Relaxed structures from a DFT study of AlMe2Cl adsorbed on fluorinated α-Al2O3(0001), with 15.3 bridging F per nm²

They can include metastable forms and reference structures, such as a clean host or a free molecule. Learned potentials proposed many of the starting structures, and made any amorphous part.

A slab (Al43C2ClF42H6O42), relaxed in r2SCAN+rVV10 with the first 28 atoms held:
136
Lattice="12.5758 0 0 -6.2879 10.891 0 0 0 27" pbc="T T F"
F 10.91 0.639 5
F 1.387 1.123 5.001
F 3.873 1.349 5.001
F 6.419 2.195 5.001
F 9.472 2.679 5
F -0.618 2.905 5
F 1.928 3.751 5
F 4.981 4.235 5
F 7.466 4.461 5
F -2.563 5.307 5
F 0.489 5.791 5
F 2.975 6.017 5
F 5.521 6.863 5
F -4.002 7.347 5
F -1.516 7.573 5
F 1.03 8.419 5.001
F 4.082 8.903 5
F 6.568 9.129 5
F -3.462 9.975 5
F -0.409 10.459 5
F 2.077 10.684 5
Al 5.391 1.038 5.824
Al 0.899 2.593 5.824
Al 8.984 4.149 5.824
Al 4.492 5.705 5.824
Al 0.001 7.261 5.824
Al -4.49 8.817 5.824
Al 3.594 10.373 5.824
Al 2.696 0.518 6.153
Al 10.78 2.075 6.152
Al 6.289 3.631 6.153
Al 1.797 5.187 6.152
Al -2.694 6.742 6.153
Al 5.39 8.298 6.152
Al 0.899 9.854 6.153
O 4.28 0.075 7.067
O 6.778 0.555 7.067
O 9.605 0.924 7.066
O -0.212 1.632 7.065
O 2.287 2.112 7.066
O 5.113 2.479 7.066
O 7.873 3.187 7.065
O 10.371 3.667 7.065
O 0.622 4.035 7.066
O 3.381 4.744 7.065
O 5.88 5.224 7.065
O 8.706 5.591 7.065
O -1.11 6.3 7.066
O 1.389 6.779 7.065
O 4.215 7.147 7.066
O 6.975 7.856 7.065
O -3.103 8.337 7.068
O -0.276 8.704 7.067
O 2.484 9.412 7.066
O 4.982 9.891 7.065
O -4.766 10.26 7.067
Al 0 0 7.88
Al 8.086 1.556 7.882
Al 3.594 3.113 7.878
Al -0.899 4.668 7.882
Al 7.187 6.224 7.881
Al 2.695 7.779 7.882
Al -1.794 9.335 7.886
Al 5.392 1.036 8.425
Al 0.897 2.596 8.424
Al 8.983 4.148 8.425
Al 4.492 5.706 8.425
Al 0.002 7.26 8.427
Al -4.49 8.816 8.427
Al 3.594 10.372 8.426
O 8.361 0.112 9.242
O 11.188 0.482 9.242
O 1.111 0.964 9.239
O 3.87 1.665 9.242
O 6.698 2.038 9.24
O 9.197 2.517 9.242
O -0.621 3.224 9.242
O 2.206 3.592 9.243
O 4.705 4.072 9.238
O 7.463 4.779 9.24
O -2.285 5.149 9.24
O 0.215 5.628 9.242
O 2.973 6.335 9.242
O 5.799 6.705 9.242
O 8.297 7.182 9.239
O -1.519 7.891 9.241
O 1.31 8.261 9.24
O 3.809 8.74 9.242
O 6.565 9.448 9.24
O -3.18 9.82 9.248
O -0.689 10.299 9.251
Al 2.69 0.519 10.144
Al 10.78 2.075 10.164
Al 6.291 3.63 10.16
Al 1.797 5.187 10.165
Al -2.697 6.738 10.162
Al 5.391 8.296 10.164
Al 0.901 9.852 10.165
Al 8.086 1.555 10.478
Al 3.595 3.114 10.471
Al -0.898 4.669 10.479
Al 7.186 6.222 10.478
Al 2.697 7.779 10.479
Al -1.793 9.324 10.489
Al 6.286 10.89 10.475
F 7.055 0.401 11.312
F 9.601 1.242 11.311
F -0.481 1.468 11.311
F 2.574 1.95 11.314
F 5.109 2.793 11.299
F 7.598 3.023 11.311
F -1.926 3.512 11.311
F 0.618 4.352 11.311
F 3.108 4.576 11.313
F 6.154 5.066 11.307
F 8.7 5.902 11.306
F -1.385 6.138 11.308
F 1.668 6.623 11.311
F 4.212 7.464 11.31
F 6.703 7.692 11.31
F -2.844 8.176 11.295
F -0.271 9.012 11.3
F 2.215 9.25 11.308
F 5.262 9.735 11.312
F -4.766 10.572 11.294
F -2.29 10.799 11.344
H 5.879 1.483 13.549
H 1.414 1.215 13.713
H 4.605 2.631 13.981
H -4.998 10.356 13.976
Al 3.74 0.207 14.121
C 5.028 1.651 14.212
Cl -1.745 9.136 14.22
C 1.815 0.372 14.282
H 5.429 1.704 15.229
H 1.56 0.551 15.332

A slab (Al43C2ClF42H6O42), relaxed in r2SCAN+rVV10 with the first 28 atoms held:
136
Lattice="12.5758 0 0 -6.2879 10.891 0 0 0 27" pbc="T T F"
F 10.91 0.639 5
F 1.387 1.123 5.001
F 3.873 1.349 5.001
F 6.419 2.195 5.001
F 9.472 2.679 5
F -0.618 2.905 5
F 1.928 3.751 5
F 4.981 4.235 5
F 7.466 4.461 5
F -2.563 5.307 5
F 0.489 5.791 5
F 2.975 6.017 5
F 5.521 6.863 5
F -4.002 7.347 5
F -1.516 7.573 5
F 1.03 8.419 5.001
F 4.082 8.903 5
F 6.568 9.129 5
F -3.462 9.975 5
F -0.409 10.459 5
F 2.077 10.684 5
Al 5.391 1.038 5.824
Al 0.899 2.593 5.824
Al 8.984 4.149 5.824
Al 4.492 5.705 5.824
Al 0.001 7.261 5.824
Al -4.49 8.817 5.824
Al 3.594 10.373 5.824
Al 2.696 0.519 6.154
Al 10.78 2.074 6.152
Al 6.289 3.631 6.153
Al 1.798 5.186 6.152
Al -2.694 6.742 6.152
Al 5.391 8.299 6.152
Al 0.899 9.855 6.152
O 4.28 0.076 7.066
O 6.778 0.556 7.066
O 9.604 0.924 7.066
O -0.212 1.632 7.065
O 2.287 2.113 7.068
O 5.114 2.481 7.067
O 7.873 3.188 7.066
O 10.371 3.668 7.065
O 0.623 4.036 7.067
O 3.382 4.743 7.067
O 5.879 5.223 7.067
O 8.707 5.591 7.066
O -1.11 6.3 7.065
O 1.389 6.78 7.065
O 4.215 7.147 7.065
O 6.975 7.855 7.065
O -3.103 8.335 7.065
O -0.276 8.703 7.066
O 2.482 9.412 7.065
O 4.981 9.891 7.065
O -4.768 10.259 7.065
Al 0.001 0 7.881
Al 8.085 1.556 7.882
Al 3.595 3.111 7.886
Al -0.898 4.667 7.879
Al 7.187 6.223 7.881
Al 2.696 7.781 7.877
Al -1.797 9.336 7.882
Al 5.391 1.037 8.427
Al 0.9 2.592 8.427
Al 8.983 4.148 8.426
Al 4.494 5.704 8.425
Al -0.002 7.264 8.423
Al -4.491 8.816 8.425
Al 3.594 10.373 8.425
O 8.362 0.111 9.242
O 11.188 0.482 9.241
O 1.111 0.959 9.238
O 3.87 1.668 9.241
O 6.699 2.038 9.24
O 9.198 2.516 9.241
O -0.621 3.225 9.24
O 2.209 3.596 9.247
O 7.463 4.78 9.242
O -2.286 5.15 9.242
O 0.213 5.631 9.238
O 2.972 6.333 9.242
O 5.8 6.705 9.24
O 8.299 7.184 9.242
O -1.52 7.892 9.242
O 1.307 8.26 9.243
O 3.806 8.739 9.237
O 6.564 9.447 9.239
O -3.184 9.816 9.24
O -0.683 10.296 9.242
O 4.701 4.076 9.25
Al 1.792 5.187 10.144
Al 2.693 0.515 10.162
Al 10.781 2.073 10.163
Al 6.29 3.629 10.164
Al -2.694 6.743 10.164
Al 5.392 8.298 10.159
Al 0.899 9.855 10.165
Al 8.086 1.556 10.479
Al 3.597 3.101 10.489
Al -0.901 4.666 10.475
Al 7.188 6.223 10.477
Al 2.696 7.781 10.47
Al -1.796 9.336 10.479
Al -6.288 10.889 10.477
F 7.058 0.4 11.311
F 9.601 1.241 11.31
F -0.484 1.468 11.309
F 2.546 1.953 11.295
F 5.119 2.789 11.3
F 7.604 3.027 11.308
F -1.924 3.511 11.312
F 0.623 4.348 11.293
F 3.099 4.576 11.342
F 6.156 5.069 11.312
F 8.703 5.909 11.31
F -1.379 6.136 11.31
F 1.676 6.617 11.313
F 4.211 7.461 11.298
F 6.699 7.69 11.31
F -2.824 8.18 11.311
F -0.28 9.02 11.311
F 2.21 9.244 11.312
F 5.256 9.733 11.307
F -4.774 10.569 11.306
F -2.283 10.806 11.308
H 4.966 6.165 13.549
H 0.508 5.887 13.711
H 0.38 4.138 13.972
H 3.683 7.307 13.976
Al 2.831 4.88 14.121
Cl 3.639 2.921 14.222
C 4.112 6.33 14.209
C 0.906 5.043 14.279
H 4.512 6.388 15.228
H 0.65 5.223 15.329

A slab (Al43C2ClF42H6O42), relaxed in r2SCAN+rVV10 with the first 28 atoms held:
136
Lattice="12.5758 0 0 -6.2879 10.891 0 0 0 27" pbc="T T F"
F 10.91 0.639 5
F 1.387 1.123 5.001
F 3.873 1.349 5.001
F 6.419 2.195 5.001
F 9.472 2.679 5
F -0.618 2.905 5
F 1.928 3.751 5
F 4.981 4.235 5
F 7.466 4.461 5
F -2.563 5.307 5
F 0.489 5.791 5
F 2.975 6.017 5
F 5.521 6.863 5
F -4.002 7.347 5
F -1.516 7.573 5
F 1.03 8.419 5.001
F 4.082 8.903 5
F 6.568 9.129 5
F -3.462 9.975 5
F -0.409 10.459 5
F 2.077 10.684 5
Al 5.391 1.038 5.824
Al 0.899 2.593 5.824
Al 8.984 4.149 5.824
Al 4.492 5.705 5.824
Al 0.001 7.261 5.824
Al -4.49 8.817 5.824
Al 3.594 10.373 5.824
Al 2.696 0.518 6.153
Al 10.78 2.074 6.152
Al 6.29 3.631 6.152
Al 1.797 5.187 6.152
Al -2.694 6.742 6.152
Al 5.39 8.298 6.152
Al 0.9 9.854 6.153
O 4.28 0.077 7.066
O 6.778 0.556 7.066
O 9.605 0.924 7.066
O -0.211 1.632 7.066
O 2.287 2.113 7.067
O 5.114 2.481 7.067
O 7.873 3.188 7.066
O 10.371 3.668 7.065
O 0.623 4.035 7.066
O 3.381 4.743 7.066
O 5.88 5.223 7.066
O 8.706 5.591 7.065
O -1.111 6.3 7.064
O 1.389 6.78 7.066
O 4.214 7.147 7.067
O 6.975 7.856 7.065
O -3.102 8.336 7.065
O -0.276 8.704 7.066
O 2.483 9.412 7.066
O 4.982 9.891 7.066
O -4.767 10.26 7.066
Al 0.001 -0.001 7.882
Al 8.086 1.555 7.882
Al 3.595 3.112 7.878
Al -0.898 4.668 7.878
Al 7.187 6.224 7.881
Al 2.695 7.781 7.886
Al -1.796 9.335 7.882
Al 5.392 1.036 8.426
Al 0.898 2.592 8.426
Al 8.983 4.148 8.425
Al 4.494 5.707 8.425
Al 0 7.263 8.424
Al -4.49 8.816 8.425
Al 3.594 10.371 8.427
O 8.362 0.112 9.242
O 11.189 0.482 9.242
O 1.114 0.962 9.243
O 3.869 1.668 9.24
O 6.698 2.038 9.24
O 9.197 2.516 9.242
O -0.623 3.223 9.239
O 2.209 3.596 9.248
O 4.702 4.076 9.248
O 7.464 4.78 9.241
O -2.287 5.15 9.24
O 0.21 5.628 9.233
O 2.973 6.33 9.244
O 5.803 6.705 9.238
O 8.3 7.184 9.24
O -1.52 7.892 9.241
O 1.309 8.259 9.244
O 3.806 8.739 9.24
O 6.566 9.449 9.24
O -3.184 9.817 9.242
O -0.683 10.296 9.242
Al 1.788 5.189 10.145
Al 2.695 0.516 10.163
Al 10.78 2.073 10.164
Al 6.292 3.63 10.161
Al -2.694 6.743 10.163
Al 5.392 8.297 10.161
Al 0.901 9.852 10.166
Al 8.086 1.555 10.478
Al 3.598 3.106 10.472
Al -0.903 4.666 10.472
Al 7.188 6.225 10.476
Al 2.697 7.777 10.489
Al -1.794 9.335 10.478
Al 6.287 10.89 10.478
F 7.055 0.401 11.31
F 9.601 1.241 11.31
F -0.483 1.469 11.31
F 2.569 1.958 11.316
F 5.112 2.79 11.3
F 7.6 3.025 11.31
F -1.926 3.512 11.31
F 0.619 4.347 11.289
F 6.156 5.069 11.308
F 8.702 5.908 11.309
F -1.381 6.134 11.309
F 1.657 6.611 11.298
F 4.222 7.452 11.293
F 6.706 7.694 11.306
F -2.824 8.18 11.31
F -0.28 9.02 11.311
F 2.211 9.247 11.312
F 5.258 9.734 11.308
F -4.773 10.579 11.312
F -2.282 10.804 11.31
F 3.099 4.566 11.35
H 1.029 3.11 13.655
H 5.405 4.181 13.702
H 4.472 2.694 13.928
H 0.377 4.725 13.979
Al 2.939 4.752 14.133
C 4.581 3.73 14.257
C 1.153 4.011 14.26
Cl 3.124 6.862 14.25
H 0.963 3.723 15.3
H 4.892 3.698 15.307

A slab (Al43C2ClF42H6O42), relaxed in r2SCAN+rVV10 with the first 28 atoms held:
136
Lattice="12.5758 0 0 -6.2879 10.891 0 0 0 27" pbc="T T F"
F 10.91 0.639 5
F 1.387 1.123 5.001
F 3.873 1.349 5.001
F 6.419 2.195 5.001
F 9.472 2.679 5
F -0.618 2.905 5
F 1.928 3.751 5
F 4.981 4.235 5
F 7.466 4.461 5
F -2.563 5.307 5
F 0.489 5.791 5
F 2.975 6.017 5
F 5.521 6.863 5
F -4.002 7.347 5
F -1.516 7.573 5
F 1.03 8.419 5.001
F 4.082 8.903 5
F 6.568 9.129 5
F -3.462 9.975 5
F -0.409 10.459 5
F 2.077 10.684 5
Al 5.391 1.038 5.824
Al 0.899 2.593 5.824
Al 8.984 4.149 5.824
Al 4.492 5.705 5.824
Al 0.001 7.261 5.824
Al -4.49 8.817 5.824
Al 3.594 10.373 5.824
Al 2.696 0.518 6.153
Al 10.78 2.074 6.152
Al 6.29 3.631 6.153
Al 1.798 5.187 6.152
Al -2.694 6.742 6.152
Al 5.39 8.298 6.152
Al 0.899 9.854 6.153
O 4.28 0.077 7.067
O 6.778 0.556 7.066
O 9.605 0.924 7.066
O -0.211 1.632 7.066
O 2.287 2.112 7.067
O 5.114 2.481 7.067
O 7.873 3.188 7.066
O 10.371 3.668 7.065
O 0.623 4.036 7.066
O 3.382 4.743 7.066
O 5.88 5.223 7.067
O 8.706 5.591 7.066
O -1.11 6.3 7.064
O 1.389 6.78 7.066
O 4.215 7.147 7.066
O 6.975 7.855 7.065
O -3.102 8.336 7.066
O -0.276 8.704 7.066
O 2.482 9.412 7.066
O 4.981 9.891 7.065
O -4.767 10.259 7.066
Al 0.001 -0.001 7.881
Al 8.085 1.556 7.883
Al 3.595 3.112 7.879
Al -0.899 4.668 7.878
Al 7.187 6.224 7.883
Al 2.696 7.782 7.884
Al -1.796 9.335 7.882
Al 5.392 1.036 8.427
Al 0.898 2.592 8.425
Al 8.983 4.149 8.426
Al 4.494 5.706 8.425
Al 0 7.263 8.424
Al -4.49 8.816 8.425
Al 3.593 10.372 8.426
O 8.361 0.112 9.242
O 11.189 0.482 9.241
O 1.113 0.962 9.242
O 3.869 1.668 9.242
O 6.697 2.039 9.242
O 9.197 2.517 9.242
O -0.623 3.224 9.239
O 2.209 3.595 9.245
O 4.702 4.076 9.249
O 7.464 4.78 9.243
O -2.286 5.15 9.241
O 0.211 5.629 9.235
O 2.973 6.331 9.244
O 5.802 6.705 9.239
O 8.3 7.184 9.241
O -1.52 7.892 9.242
O 1.308 8.258 9.245
O 3.806 8.739 9.239
O 6.566 9.449 9.24
O -3.184 9.817 9.242
O -0.684 10.296 9.243
Al 1.79 5.188 10.143
Al 2.694 0.515 10.161
Al 10.78 2.073 10.163
Al 6.291 3.631 10.164
Al -2.694 6.743 10.164
Al 5.392 8.298 10.161
Al 0.901 9.852 10.166
Al 8.085 1.555 10.479
Al 3.596 3.106 10.475
Al -0.902 4.666 10.472
Al 7.187 6.224 10.48
Al 2.698 7.777 10.486
Al -1.795 9.335 10.478
Al 6.287 10.889 10.477
F 7.056 0.4 11.311
F 9.601 1.242 11.31
F -0.483 1.469 11.311
F 2.561 1.957 11.31
F 5.111 2.793 11.305
F 7.6 3.024 11.312
F -1.925 3.511 11.312
F 0.622 4.343 11.288
F 3.092 4.566 11.344
F 6.157 5.067 11.312
F 8.704 5.909 11.31
F -1.379 6.135 11.309
F 1.662 6.612 11.306
F 4.221 7.456 11.292
F 6.706 7.696 11.306
F -2.823 8.18 11.311
F -0.281 9.02 11.312
F 2.211 9.246 11.312
F 5.258 9.735 11.308
F -4.773 10.578 11.31
F -2.283 10.805 11.31
H 3.51 2.351 13.813
H 0.244 5.49 13.765
H 4.867 3.491 13.863
H 0.314 3.724 13.915
Al 2.656 4.753 14.179
C 3.888 3.26 14.288
C 0.723 4.664 14.294
Cl 3.499 6.694 14.274
H 4.054 3.014 15.343
H 0.423 4.747 15.345

The free adsorbate (AlC2ClH6), relaxed in r2SCAN+rVV10:
10
AlC2ClH6
Al 0.218 -0.56 -0.016
C 1.491 0.9 -0.019
H 2.188 0.816 -0.857
H 2.104 0.875 0.887
H 1.018 1.881 -0.071
C -1.712 -0.386 0.004
H -2.055 0.402 -0.67
H -2.058 -0.105 1.004
H -2.222 -1.312 -0.265
Cl 1.028 -2.51 0.003
